Relaxed structures: R-3m RbSmS2(0001) on Fm-3m SrF2(111)

2 cells of RbSmS2(0001) on 2 of SrF2(111), with [11-20] along [10-1]; the film is strained by −1.3% and −1.3% in the plane and +0.9% along its normal. The learned potential PET-MAD placed the film on the substrate, for up to three pairs of terminations. DFT then relaxed up to 6 Å on each side of the interface, with the rest of the substrate held and the rest of the film rigid, and the same atoms of each slab alone.

The interface (24 F, 6 Rb, 12 S, 6 Sm and 12 Sr atoms), relaxed in r2SCAN+rVV10:
60
Lattice="4.0827 0 0 0 7.0715 0 0 0 56" pbc="T T F"
F 0.004 0.002 6.816
F 2.046 3.538 6.816
Sr 2.043 1.178 7.631
Sr 0.002 4.714 7.631
F 0.004 2.357 8.47
F 2.045 5.893 8.47
F 2.043 1.18 10.108
F 0.001 4.716 10.108
Sr 4.081 2.357 10.947
Sr 2.039 5.893 10.947
F 0 0 11.784
F 2.041 3.536 11.784
F 0 2.357 13.451
F 2.041 5.893 13.451
Sr 0 0 14.284
Sr 2.041 3.536 14.284
F 2.041 1.179 15.117
F 0 4.714 15.117
F 0 0 16.784
F 2.041 3.536 16.784
Sr 2.041 1.179 17.618
Sr 0 4.714 17.618
F 0 2.357 18.451
F 2.041 5.893 18.451
F 2.041 1.179 20.118
F 0 4.714 20.118
Sr 0.001 2.341 20.938
Sr 2.042 5.906 20.947
F 2.042 3.542 21.751
F 0.001 7.06 21.812
F 0.003 2.316 23.415
F 2.043 5.929 23.437
Sr 2.044 3.558 24.167
Sr 0.002 7.035 24.34
F 0.003 4.645 24.958
F 2.044 1.258 25.092
Rb 0.01 2.466 27.022
S 0.011 0.083 28.955
S 2.052 3.64 28.979
Sm 2.053 1.248 30.497
Sm 0.011 4.832 30.484
S 0.011 2.456 32.015
S 2.053 5.98 32.028
Rb 0.012 0.092 34.334
Rb 2.053 3.628 34.334
S 2.052 1.272 36.659
S 0.011 4.808 36.659
Sm 0.012 2.449 38.184
Sm 2.053 5.984 38.184
S 0.012 0.091 39.709
S 2.053 3.627 39.709
Rb 2.053 1.27 42.032
Rb 0.012 4.806 42.032
S 0.009 2.433 44.339
S 2.05 6.002 44.341
Sm 0.007 0.075 45.832
Sm 2.048 3.651 45.787
S 0.011 4.797 47.247
S 2.051 1.282 47.277
Rb 0.01 2.477 49.312

The strained slab of R-3m RbSmS2(0001) alone (6 Rb, 12 S and 6 Sm atoms), relaxed in r2SCAN+rVV10:
24
Lattice="4.0827 0 0 0 7.0715 0 0 0 35.84" pbc="T T F"
Rb 0.017 2.4 6.714
S 0.017 0.08 8.724
S 2.058 3.595 8.691
Sm 0.017 4.807 10.209
Sm 2.058 1.229 10.257
S 0.017 2.446 11.761
S 2.058 5.944 11.756
Rb 0.017 0.07 14.07
Rb 2.059 3.605 14.07
S 2.058 1.25 16.395
S 0.016 4.785 16.395
Sm 0.017 2.426 17.92
Sm 2.059 5.962 17.92
S 0.017 0.069 19.445
S 2.059 3.605 19.445
Rb 2.059 1.248 21.767
Rb 0.017 4.784 21.767
S 0.015 2.41 24.075
S 2.056 5.979 24.077
Sm 2.054 3.628 25.523
Sm 0.013 0.052 25.568
S 2.057 1.259 27.013
S 0.017 4.775 26.983
Rb 0.016 2.455 29.048
